Relaxed structures from a DFT study of an adlayer of CH3O on Al/Rh-terminated RhAl(110)

They can include metastable forms and reference structures, such as a clean host or a free molecule. Learned potentials proposed many of the starting structures, and made any amorphous part.

A slab (Al32C13H39O13Rh32), relaxed in rev-vdW-DF2 with the first 32 atoms held:
129
Lattice="10.3569 0 0 -3.4523 9.7646 0 0 0 25" pbc="T T F"
Rh 0.863 1.221 6
Al 3.452 1.221 6
Rh 6.042 1.221 6
Al 8.631 1.221 6
Al 0 3.662 6
Rh 2.589 3.662 6
Al 5.178 3.662 6
Rh 7.768 3.662 6
Rh -0.863 6.103 6
Al 1.726 6.103 6
Rh 4.315 6.103 6
Al 6.905 6.103 6
Al -1.726 8.544 6
Rh 0.863 8.544 6
Al 3.452 8.544 6
Rh 6.042 8.544 6
Al 0 0 8.114
Rh 2.589 0 8.114
Al 5.178 0 8.114
Rh 7.768 0 8.114
Rh -0.863 2.441 8.114
Al 1.726 2.441 8.114
Rh 4.315 2.441 8.114
Al 6.905 2.441 8.114
Al -1.726 4.882 8.114
Rh 0.863 4.882 8.114
Al 3.452 4.882 8.114
Rh 6.042 4.882 8.114
Rh -2.589 7.324 8.114
Al 0 7.324 8.114
Rh 2.589 7.324 8.114
Al 5.179 7.324 8.114
Rh 4.313 6.094 10.126
Al 8.618 1.145 10.244
Rh 0.859 1.245 10.175
Al 3.48 1.223 10.161
Rh 6.069 1.194 10.222
Al -0.046 3.688 10.168
Rh 2.584 3.669 10.167
Al 5.177 3.722 10.241
Rh 7.713 3.674 10.228
Rh -0.91 6.146 10.227
Al 1.717 6.074 10.241
Rh 0.932 8.495 10.187
Rh 6.05 8.552 10.152
Al 6.894 6.124 10.293
Al 3.47 8.511 10.295
Al -1.713 8.592 10.271
Rh 9.458 2.423 12.097
Rh 4.237 2.54 12.113
Al 1.691 2.524 12.229
Rh 0.6 4.885 12.168
Rh 2.865 6.968 12.224
Rh 7.568 7.595 12.228
Rh -0.454 9.717 12.161
Rh 5.745 5.152 12.277
Rh 4.528 9.527 12.299
Al 6.84 2.402 12.381
Al 0.046 7.302 12.536
Al 6.776 9.736 13.277
Al 3.508 4.794 13.401
O 1.093 1.345 13.538
Al 5.188 7.326 13.498
O 5.544 1.724 13.665
O 8.102 3.044 13.664
O 1.909 3.806 13.66
Al -1.51 4.967 13.745
O 1.391 7.696 13.837
O -1.238 6.887 13.864
Al 1.652 9.575 13.868
O 7.069 5.296 14.032
H -0.996 9.562 13.958
H 3.06 1.556 14.158
C 2.225 0.86 14.279
O 3.392 9.353 14.258
H 8.146 1.198 14.555
H 5.556 3.516 14.651
C 8.447 2.213 14.791
H 9.522 2.249 14.944
C 5.358 2.478 14.886
H 0.619 2.975 15.03
C 1.56 3.508 15.029
H 1.007 6.034 15.003
O 3.76 4.818 15.141
C 1.573 6.968 15.081
O 6.665 9.534 15.05
H 4.328 2.382 15.233
H 2.641 6.778 15.216
O 5.101 7.234 15.234
C -1.387 7.506 15.172
H 2.019 0.743 15.343
O -0.843 4.693 15.338
H -2.408 7.888 15.254
H -0.667 8.322 15.274
O 4.335 0.006 15.445
C 6.797 5.09 15.421
H 2.351 2.906 15.48
H 1.452 4.429 15.589
H 5.728 5.175 15.561
H 6.026 2.111 15.671
H 7.959 2.571 15.705
C 3.671 9.436 15.657
H 7.148 4.114 15.771
H 4.747 9.445 15.785
H -1.177 6.761 15.943
H 1.181 7.564 15.912
H 7.312 5.849 16.014
H 6.69 0.571 16.114
H 0.421 1.39 16.219
H 3.251 8.565 16.174
C 0.059 0.348 16.282
C 3.677 4.808 16.52
C 5.546 7.365 16.547
H 6.581 7.727 16.612
C -0.743 4.495 16.698
C 4.218 0.183 16.811
H -2.614 9.532 16.821
H 9.53 0.37 16.947
H 2.942 4.076 16.913
H 3.387 5.799 16.923
H -0.404 3.467 16.952
H 4.645 4.54 16.988
H 4.336 1.246 17.116
H 5.509 6.41 17.092
H 4.921 8.065 17.129
H 8.65 4.65 17.226
H -0.01 5.192 17.159
H -0.236 9.624 17.169
H 1.514 9.362 17.385

A slab (Al32C13H39O13Rh32), relaxed in rev-vdW-DF2 with the first 32 atoms held:
129
Lattice="10.3569 0 0 -3.4523 9.7646 0 0 0 25" pbc="T T F"
Rh 0.863 1.221 6
Al 3.452 1.221 6
Rh 6.042 1.221 6
Al 8.631 1.221 6
Al 0 3.662 6
Rh 2.589 3.662 6
Al 5.178 3.662 6
Rh 7.768 3.662 6
Rh -0.863 6.103 6
Al 1.726 6.103 6
Rh 4.315 6.103 6
Al 6.905 6.103 6
Al -1.726 8.544 6
Rh 0.863 8.544 6
Al 3.452 8.544 6
Rh 6.042 8.544 6
Al 0 0 8.114
Rh 2.589 0 8.114
Al 5.178 0 8.114
Rh 7.768 0 8.114
Rh -0.863 2.441 8.114
Al 1.726 2.441 8.114
Rh 4.315 2.441 8.114
Al 6.905 2.441 8.114
Al -1.726 4.882 8.114
Rh 0.863 4.882 8.114
Al 3.452 4.882 8.114
Rh 6.042 4.882 8.114
Rh -2.589 7.324 8.114
Al 0 7.324 8.114
Rh 2.589 7.324 8.114
Al 5.179 7.324 8.114
Rh 6.053 8.533 10.137
Rh 0.878 1.24 10.206
Rh 6.069 1.198 10.167
Al 8.683 1.203 10.239
Al -0.034 3.693 10.189
Rh 2.57 3.657 10.171
Al 5.147 3.672 10.173
Rh 7.768 3.656 10.153
Rh -0.882 6.145 10.215
Al 1.759 6.104 10.221
Rh 4.308 6.1 10.176
Rh 0.861 8.54 10.219
Al 3.439 8.549 10.218
Al -1.728 8.559 10.248
Al 3.496 1.216 10.261
Al 6.949 6.083 10.289
Rh 6.131 4.651 12.132
Rh 0.736 5.022 12.082
Rh 2.61 0.033 12.222
Rh -0.859 2.512 12.158
Rh 4.429 2.46 12.188
Rh 2.58 7.35 12.15
Rh 7.587 7.553 12.246
Rh 4.545 9.57 12.155
Al 7.008 2.185 12.322
Al 1.88 2.651 12.442
Al 5.115 7.059 12.362
Al -0.202 7.3 12.759
Al -0.044 0.161 13.155
Al 4.768 0.395 13.596
O 6.63 0.832 13.73
O 1.299 1.449 13.772
O 1.286 8.256 13.795
O 2.024 4.175 13.852
O 4.971 3.893 13.995
O 4.151 6.484 13.986
H 0.058 3.686 14.394
Al 3.576 4.84 14.501
O -1.108 6.857 14.608
H -0.914 8.944 14.577
H 6.917 3.528 14.665
H 0.563 5.372 14.731
C 0.874 4.324 14.76
H 4.758 8.285 14.803
O 6.327 9.635 14.819
H 8.111 1.625 14.952
C 7.193 1.033 15.051
C 5.955 3.881 15.057
H 1.915 6.779 15.148
C 4.698 7.241 15.118
C 1.663 7.844 15.141
H -2.498 8.322 15.121
O 4.329 0.878 15.211
C 1.576 1.61 15.191
C -1.422 8.165 15.171
H 2.426 2.285 15.318
H 6.124 4.898 15.443
H 5.713 6.891 15.357
H 7.428 0.066 15.497
H 2.53 8.429 15.456
H 1.837 0.648 15.623
H 6.463 1.547 15.673
H 0.681 2.002 15.679
H 1.161 4.059 15.781
H 0.845 7.997 15.844
H 5.607 3.242 15.881
O 8.827 4.095 16.013
H 4.053 7.11 15.993
O 3.306 4.768 16.188
Al -1.452 5.844 16.163
H -1.069 8.233 16.213
C 6.272 9.71 16.209
C 4.286 0.825 16.598
H 9.43 0.947 16.565
H 5.535 8.99 16.617
H -3.124 9.459 16.691
O 7.347 6.37 16.781
H 3.528 0.107 16.972
H 5.254 0.518 17.045
H 4.027 1.816 17.021
H 7.793 2.639 17.084
C 8.533 3.444 17.236
O -0.166 6.374 17.216
C 3.891 4.989 17.446
H 4.993 5.04 17.402
H -0.916 2.987 17.677
H 3.525 5.935 17.889
H 8.104 4.124 17.999
H 3.608 4.175 18.138
H 0.89 4.784 18.069
C 7.15 6.913 18.064
H 6.139 7.352 18.141
C 0.427 5.758 18.325
H -2.474 7.708 18.307
H 1.229 6.404 18.729
H 7.232 6.143 18.858
H -0.295 5.579 19.147
